Relaxed structures: I4/mmm Li2CN2(101) on I41/amd CaCrO4(101)

4 cells of Li2CN2(101) on 2 of CaCrO4(101), with [010] along [010]; the film is strained by +1.0% and −0.7% in the plane and +0.6% along its normal. The learned potential PET-MAD placed the film on the substrate, for up to three pairs of terminations. DFT then relaxed up to 6 Å on each side of the interface, with the rest of the substrate held and the rest of the film rigid, and the same atoms of each slab alone.

The interface (24 C, 16 Ca, 16 Cr, 48 Li, 48 N and 64 O atoms), relaxed in r2SCAN+rVV10:
216
Lattice="-4.3511 5.7582 0 -7.6205 -5.7582 0 0 0 50.4" pbc="T T F"
O -10.089 -1.422 6.549
O -4.103 -1.422 6.549
Ca -6.788 -5.125 6.58
O -8.465 -3.543 6.555
Ca -5.153 0.633 6.58
O -6.831 2.215 6.555
O -7.006 -0.758 7.071
O -1.021 -0.758 7.071
O -9.422 1.915 7.218
O -3.437 1.915 7.218
Cr -9.739 -2.834 7.286
Cr -3.754 -2.834 7.286
Cr -6.796 -0.61 8.666
Cr -0.81 -0.61 8.666
O -7.109 -5.372 8.8
O -5.474 0.386 8.8
O -9.481 -2.631 8.898
O -3.495 -2.631 8.898
O -6.542 -2.061 9.383
O -8.116 0.032 9.393
O -2.13 0.032 9.393
O -4.907 3.697 9.383
Ca -5.394 -4.075 9.773
Ca -3.759 1.683 9.773
Ca -8.446 -1.857 10.949
Ca -2.46 -1.857 10.949
O -7.329 -3.897 11.38
O -10.102 -0.228 11.38
O -4.116 -0.228 11.38
O -5.695 1.861 11.38
O -4.336 -3.277 11.704
O -2.702 2.482 11.704
O -6.75 -0.577 12.048
O -0.764 -0.577 12.048
Cr -7.067 -5.34 12.143
Cr -5.433 0.418 12.143
Cr -4.075 -3.079 13.325
Cr -2.44 2.679 13.325
O -8.743 -2.084 13.419
O -2.758 -2.084 13.419
O -6.806 -5.142 13.763
O -5.171 0.616 13.763
O -5.392 -2.433 14.087
O -8.164 1.236 14.087
O -2.178 1.236 14.087
O -3.757 3.325 14.087
Ca -7.067 -0.817 14.506
Ca -1.082 -0.817 14.506
Ca -5.709 -4.314 15.688
Ca -4.075 1.444 15.688
O -7.385 -2.699 16.107
O -8.964 -0.609 16.107
O -2.978 -0.609 16.107
O -5.75 3.06 16.107
O -7.606 -5.747 16.431
O -5.971 0.011 16.431
O -4.033 -3.048 16.775
O -2.399 2.711 16.775
Cr -8.702 -2.053 16.87
Cr -2.716 -2.053 16.87
Cr -7.344 -5.549 18.052
O -6.027 -4.554 18.147
Cr -5.709 0.209 18.052
O -4.392 1.204 18.147
O -8.44 -1.855 18.491
O -2.455 -1.855 18.491
O -5.447 -1.234 18.815
O -7.026 0.855 18.815
O -1.04 0.855 18.815
O -3.813 4.524 18.815
Ca -4.344 -3.27 19.245
Ca -2.697 2.47 19.247
Ca -7.397 -0.987 20.424
Ca -5.683 4.668 20.422
O -6.258 -3.01 20.795
O -2.992 0.541 20.773
O -9.061 0.654 20.892
O -4.547 2.624 20.909
O -9.267 -2.429 21.214
O -7.565 3.226 21.215
O -7.36 -5.399 21.432
O -5.589 0.163 21.441
Cr -6.04 -4.43 21.577
Cr -4.278 1.149 21.577
Cr -9.072 -2.169 22.826
Cr -7.264 3.391 22.823
O -7.722 -1.219 22.948
O -6.014 4.471 22.909
O -5.886 -4.191 23.189
O -3.982 1.211 23.185
O -10.327 -1.371 23.462
O -6.789 1.998 23.498
O -4.232 -1.818 23.642
O -8.882 -3.578 23.658
Ca -7.713 -5.603 23.789
Ca -5.864 -0.135 23.795
Li -5.321 -3.15 24.796
Li -2.831 1.452 24.802
Li -8.37 -0.652 25.492
Li -5.592 3.588 25.496
N -6.507 -1.529 25.702
N -1.583 -0.132 25.704
N -8.591 1.273 25.895
N -3.805 2.851 25.91
C -5.652 -0.89 26.338
C -0.733 0.515 26.339
C -7.704 1.987 26.347
C -2.874 3.514 26.35
N -9.544 -1.583 26.772
N -6.813 2.719 26.78
N -7.467 -4.591 26.859
N -4.783 -0.217 26.863
Li -7.702 -2.572 27.057
Li -2.908 -0.996 27.061
Li -9.93 0.457 27.154
Li -4.955 1.79 27.164
Li -9.361 -1.464 28.804
Li -6.645 2.863 28.809
Li -7.218 -4.364 28.861
Li -4.498 -0.041 28.864
N -7.559 -2.381 29.15
N -2.685 -0.91 29.154
N -9.756 0.522 29.204
N -4.844 1.941 29.209
C -6.663 -1.7 29.644
C -1.778 -0.242 29.645
C -8.841 1.202 29.66
C -3.933 2.63 29.663
N -5.769 -1.017 30.137
N -0.872 0.426 30.137
N -7.925 1.882 30.117
N -3.023 3.32 30.116
Li -8.849 -3.33 30.486
Li -3.951 -1.89 30.486
Li -11.025 -0.451 30.486
Li -6.127 0.989 30.486
Li -5.613 -0.903 32.175
Li -0.715 0.537 32.175
Li -7.789 1.976 32.175
Li -2.891 3.416 32.175
N -8.647 -3.259 32.51
N -3.749 -1.819 32.51
N -10.823 -0.38 32.51
N -5.925 1.06 32.51
C -7.796 -2.54 33.018
C -2.898 -1.101 33.018
C -9.971 0.339 33.018
C -5.073 1.778 33.018
N -6.944 -1.821 33.527
N -2.046 -0.382 33.527
N -9.12 1.058 33.527
N -4.221 2.497 33.527
Li -5.078 -2.741 33.861
Li -7.253 0.138 33.861
Li -2.355 1.577 33.861
Li -4.531 4.456 33.861
Li -6.74 -1.754 35.55
Li -1.842 -0.315 35.55
Li -8.916 1.125 35.55
Li -4.018 2.564 35.55
N -4.876 -2.671 35.884
N -7.052 0.208 35.884
N -2.154 1.648 35.884
N -4.329 4.527 35.884
C -8.923 -3.392 36.393
C -4.025 -1.952 36.393
C -11.098 -0.512 36.393
C -6.2 0.927 36.393
N -8.071 -2.673 36.902
N -3.173 -1.233 36.902
N -10.246 0.206 36.902
N -5.348 1.646 36.902
Li -6.205 -3.593 37.235
Li -8.38 -0.714 37.235
Li -3.482 0.726 37.235
Li -5.658 3.605 37.235
Li -7.867 -2.606 38.924
Li -2.969 -1.166 38.924
Li -10.042 0.273 38.924
Li -5.144 1.713 38.924
N -6.003 -3.522 39.259
N -8.179 -0.643 39.259
N -3.281 0.796 39.259
N -5.456 3.675 39.259
C -5.11 -2.825 39.727
C -7.286 0.054 39.727
C -2.388 1.494 39.727
C -4.563 4.373 39.727
N -9.111 -3.571 40.193
N -4.213 -2.131 40.193
N -11.287 -0.692 40.193
N -6.389 0.748 40.193
Li -7.308 -4.472 40.591
Li -9.484 -1.593 40.591
Li -4.586 -0.154 40.591
Li -6.761 2.726 40.591
Li -9.009 -3.496 42.245
Li -4.111 -2.057 42.245
Li -11.184 -0.617 42.245
Li -6.286 0.823 42.245
N -7.242 -4.422 42.657
N -9.417 -1.543 42.657
N -4.519 -0.103 42.657
N -6.695 2.776 42.657
C -6.318 -3.724 43.078
C -8.494 -0.845 43.078
C -3.596 0.594 43.078
C -5.771 3.473 43.078
N -5.399 -3.031 43.486
N -7.575 -0.152 43.486
N -2.677 1.288 43.486
N -4.852 4.167 43.486
Li -5.876 -1.129 43.793
Li -0.978 0.31 43.793
Li -8.052 1.75 43.793
Li -3.154 3.189 43.793

The strained slab of I4/mmm Li2CN2(101) alone (24 C, 48 Li and 48 N atoms), relaxed in r2SCAN+rVV10:
120
Lattice="-4.3511 5.7582 0 -7.6205 -5.7582 0 0 0 32" pbc="T T F"
Li -5.874 -3.35 6.929
Li -8.049 -0.471 6.929
Li -3.151 0.969 6.929
Li -5.327 3.848 6.929
N -6.358 -1.454 7.236
N -1.46 -0.014 7.236
N -8.533 1.425 7.236
N -3.636 2.865 7.236
C -5.433 -0.755 7.63
C -0.535 0.685 7.63
C -7.609 2.124 7.63
C -2.711 3.564 7.63
N -7.228 -4.372 8.034
N -9.403 -1.493 8.034
N -4.505 -0.053 8.034
N -6.681 2.826 8.034
Li -7.645 -2.426 8.46
Li -2.747 -0.986 8.46
Li -9.82 0.453 8.46
Li -4.923 1.893 8.46
Li -7.169 -4.328 10.113
Li -9.345 -1.448 10.113
Li -4.447 -0.009 10.113
Li -6.622 2.87 10.113
N -7.553 -2.355 10.507
N -2.655 -0.915 10.507
N -9.729 0.524 10.507
N -4.831 1.964 10.507
C -6.639 -1.67 10.958
C -1.742 -0.23 10.958
C -8.815 1.209 10.958
C -3.917 2.649 10.958
N -5.726 -0.984 11.409
N -0.828 0.456 11.409
N -7.901 1.895 11.409
N -3.003 3.335 11.409
Li -8.823 -3.313 11.783
Li -3.925 -1.873 11.783
Li -10.999 -0.433 11.783
Li -6.101 1.006 11.783
Li -5.587 -0.886 13.472
Li -0.689 0.554 13.472
Li -7.763 1.993 13.472
Li -2.865 3.433 13.472
N -8.622 -3.242 13.806
N -3.724 -1.802 13.806
N -10.797 -0.363 13.806
N -5.899 1.077 13.806
C -7.77 -2.523 14.315
C -2.872 -1.084 14.315
C -9.946 0.356 14.315
C -5.048 1.796 14.315
N -6.918 -1.804 14.824
N -2.02 -0.365 14.824
N -9.094 1.075 14.824
N -4.196 2.514 14.824
Li -5.052 -2.724 15.157
Li -7.228 0.155 15.157
Li -2.33 1.594 15.157
Li -4.505 4.473 15.157
Li -6.714 -1.737 16.846
Li -1.816 -0.298 16.846
Li -8.89 1.142 16.846
Li -3.992 2.581 16.846
N -4.85 -2.654 17.181
N -7.026 0.225 17.181
N -2.128 1.665 17.181
N -4.304 4.544 17.181
C -8.897 -3.375 17.689
C -3.999 -1.935 17.689
C -11.072 -0.495 17.689
C -6.174 0.944 17.689
N -8.045 -2.656 18.198
N -3.147 -1.216 18.198
N -10.221 0.223 18.198
N -5.323 1.663 18.198
Li -6.179 -3.576 18.532
Li -8.354 -0.697 18.532
Li -3.456 0.743 18.532
Li -5.632 3.622 18.532
Li -7.841 -2.589 20.221
Li -2.943 -1.149 20.221
Li -10.017 0.29 20.221
Li -5.119 1.73 20.221
N -5.977 -3.505 20.555
N -8.153 -0.626 20.555
N -3.255 0.813 20.555
N -5.43 3.692 20.555
C -5.085 -2.808 21.024
C -7.26 0.071 21.024
C -2.362 1.511 21.024
C -4.538 4.39 21.024
N -9.085 -3.554 21.489
N -4.187 -2.114 21.489
N -11.261 -0.675 21.489
N -6.363 0.765 21.489
Li -7.282 -4.455 21.887
Li -9.458 -1.576 21.887
Li -4.56 -0.137 21.887
Li -6.736 2.743 21.887
Li -8.983 -3.479 23.541
Li -4.085 -2.04 23.541
Li -11.158 -0.6 23.541
Li -6.26 0.84 23.541
N -7.216 -4.405 23.954
N -9.391 -1.526 23.954
N -4.493 -0.086 23.954
N -6.669 2.793 23.954
C -6.292 -3.708 24.375
C -8.468 -0.828 24.375
C -3.57 0.611 24.375
C -5.746 3.49 24.375
N -5.373 -3.014 24.783
N -7.549 -0.135 24.783
N -2.651 1.305 24.783
N -4.826 4.184 24.783
Li -5.85 -1.112 25.089
Li -0.952 0.327 25.089
Li -8.026 1.767 25.089
Li -3.128 3.207 25.089

The interface (24 C, 16 Ca, 16 Cr, 48 Li, 48 N and 64 O atoms), relaxed in r2SCAN+rVV10:
216
Lattice="-4.3511 5.7582 0 -7.6205 -5.7582 0 0 0 56" pbc="T T F"
O -7.112 -0.846 7.556
O -1.126 -0.846 7.556
Cr -6.838 -0.643 9.09
Cr -0.852 -0.643 9.09
O -7.182 -5.421 9.283
O -5.548 0.337 9.283
O -6.584 -2.123 9.857
O -8.195 -0.001 9.859
O -2.209 -0.001 9.859
O -4.95 3.635 9.857
Ca -9.92 1.549 10.264
Ca -3.934 1.549 10.264
Ca -8.356 -1.79 11.484
Ca -2.37 -1.79 11.484
O -7.362 -3.927 11.884
O -10.138 -0.254 11.886
O -4.152 -0.254 11.886
O -5.727 1.831 11.884
O -4.326 -3.268 12.152
O -2.691 2.49 12.152
O -6.759 -0.587 12.566
Cr -11.439 0.401 12.629
Cr -5.453 0.401 12.629
O -5.124 5.171 12.566
Cr -4.09 -3.091 13.776
Cr -2.456 2.668 13.776
O -8.774 -2.105 13.893
O -2.788 -2.105 13.893
O -6.806 -5.142 14.219
O -5.171 0.616 14.219
O -5.392 -2.433 14.543
O -8.164 1.236 14.543
O -2.178 1.236 14.543
O -3.757 3.325 14.543
Ca -7.067 -0.817 14.962
Ca -1.082 -0.817 14.962
Ca -5.709 -4.314 16.144
Ca -4.075 1.444 16.144
O -7.385 -2.699 16.563
O -8.964 -0.609 16.563
O -2.978 -0.609 16.563
O -5.75 3.06 16.563
O -7.606 -5.747 16.887
O -5.971 0.011 16.887
O -4.033 -3.048 17.231
O -2.399 2.711 17.231
Cr -8.702 -2.053 17.326
Cr -2.716 -2.053 17.326
Cr -7.344 -5.549 18.508
Cr -5.709 0.209 18.508
O -6.027 -4.554 18.603
O -4.392 1.204 18.603
O -8.44 -1.855 18.947
O -2.455 -1.855 18.947
O -5.447 -1.234 19.271
O -7.026 0.855 19.271
O -1.04 0.855 19.271
O -3.813 4.524 19.271
Ca -4.351 -3.288 19.69
Ca -2.716 2.47 19.69
Ca -7.344 -1.026 20.872
Ca -1.358 -1.026 20.872
O -6.248 -3.08 21.291
O -9.02 0.589 21.291
O -3.034 0.589 21.291
O -4.613 2.679 21.291
O -9.241 -2.459 21.615
O -3.255 -2.459 21.615
O -7.281 -5.49 21.943
O -5.635 0.252 21.943
Cr -5.97 -4.511 22.058
Cr -4.336 1.247 22.058
Cr -8.976 -2.228 23.203
Cr -7.311 3.488 23.203
O -7.674 -1.232 23.272
O -5.997 4.469 23.272
O -10.089 1.416 23.693
O -4.108 1.423 23.694
O -8.703 -3.652 23.972
O -10.292 -1.581 23.951
O -4.255 -1.619 23.973
O -7.047 2.045 23.951
Ca -6.026 -0.081 24.32
Ca -0.088 -0.018 24.319
Ca -8.805 2.313 25.533
Ca -2.891 2.411 25.533
O -6.232 -1.941 25.932
O -1.929 0.29 25.935
O -7.732 0.246 26.07
O -4.589 4.005 26.061
O -8.861 -2.179 26.597
O -2.878 -2.175 26.592
Cr -7.52 -1.269 26.767
Cr -1.635 -1.137 26.764
O -7.154 -1.153 28.315
O -1.416 -0.825 28.312
Li -7.453 -2.182 30.029
Li -2.446 -0.887 30.035
Li -9.697 0.536 30.273
Li -4.792 1.959 30.282
N -7.031 -4.157 30.483
N -4.228 0.051 30.495
N -9.218 -1.351 30.647
N -6.475 2.944 30.643
C -7.914 -4.878 30.932
C -5.163 -0.603 30.937
C -10.133 -2.072 31.01
C -7.416 2.259 31.007
N -6.106 -1.255 31.393
N -1.175 0.152 31.394
N -8.363 1.563 31.385
N -3.439 2.964 31.388
Li -5.771 -3.216 31.755
Li -7.898 -0.392 31.793
Li -2.973 1.006 31.758
Li -5.19 3.949 31.793
Li -6.203 -1.349 33.44
Li -1.293 0.079 33.44
Li -8.414 1.512 33.44
Li -3.5 2.927 33.441
N -5.848 -3.323 33.835
N -3.097 0.959 33.837
N -8.009 -0.46 33.854
N -5.286 3.858 33.854
C -6.746 -4.021 34.296
C -8.917 -1.156 34.298
C -4.009 0.278 34.296
C -6.197 3.167 34.298
N -9.828 -1.851 34.744
N -7.109 2.474 34.744
N -7.644 -4.721 34.758
N -4.924 -0.401 34.757
Li -4.564 -2.38 35.115
Li -6.74 0.499 35.115
Li -1.842 1.938 35.115
Li -4.017 4.818 35.115
Li -7.782 -4.83 36.804
Li -9.958 -1.951 36.804
Li -5.06 -0.512 36.804
Li -7.235 2.368 36.804
N -4.687 -2.555 37.138
N -6.863 0.324 37.138
N -1.965 1.764 37.138
N -4.14 4.643 37.138
C -5.611 -3.178 37.647
C -7.787 -0.299 37.647
C -2.889 1.141 37.647
C -5.064 4.02 37.647
N -6.535 -3.801 38.156
N -8.711 -0.922 38.156
N -3.813 0.518 38.156
N -5.988 3.397 38.156
Li -8.335 -2.968 38.489
Li -3.437 -1.529 38.489
Li -10.511 -0.089 38.489
Li -5.613 1.35 38.489
Li -6.655 -3.979 40.178
Li -8.831 -1.1 40.178
Li -3.933 0.34 40.178
Li -6.108 3.219 40.178
N -8.458 -3.143 40.513
N -3.56 -1.703 40.513
N -10.634 -0.264 40.513
N -5.736 1.176 40.513
C -4.484 -2.326 41.021
C -6.66 0.553 41.021
C -1.762 1.992 41.021
C -3.937 4.871 41.021
N -5.408 -2.949 41.53
N -7.584 -0.07 41.53
N -2.686 1.369 41.53
N -4.861 4.248 41.53
Li -7.209 -2.117 41.864
Li -2.311 -0.677 41.864
Li -9.384 0.762 41.864
Li -4.486 2.202 41.864
Li -5.529 -3.127 43.553
Li -7.704 -0.248 43.553
Li -2.806 1.191 43.553
Li -4.982 4.07 43.553
N -7.332 -2.292 43.888
N -2.434 -0.852 43.888
N -9.507 0.588 43.888
N -4.609 2.027 43.888
C -8.246 -2.96 44.356
C -3.348 -1.52 44.356
C -10.422 -0.081 44.356
C -5.524 1.359 44.356
N -9.159 -3.633 44.821
N -4.261 -2.194 44.821
N -11.334 -0.754 44.821
N -6.436 0.685 44.821
Li -6.061 -1.295 45.219
Li -1.163 0.144 45.219
Li -8.237 1.584 45.219
Li -3.339 3.023 45.219
Li -4.36 -2.272 46.873
Li -6.536 0.607 46.873
Li -1.638 2.047 46.873
Li -3.813 4.926 46.873
N -6.128 -1.346 47.286
N -1.23 0.094 47.286
N -8.303 1.533 47.286
N -3.405 2.973 47.286
C -7.051 -2.043 47.707
C -2.153 -0.604 47.707
C -9.226 0.836 47.707
C -4.328 2.275 47.707
N -7.969 -2.738 48.115
N -3.071 -1.299 48.115
N -10.145 0.141 48.115
N -5.247 1.58 48.115
Li -7.493 -4.639 48.421
Li -9.668 -1.76 48.421
Li -4.77 -0.32 48.421
Li -6.946 2.559 48.421
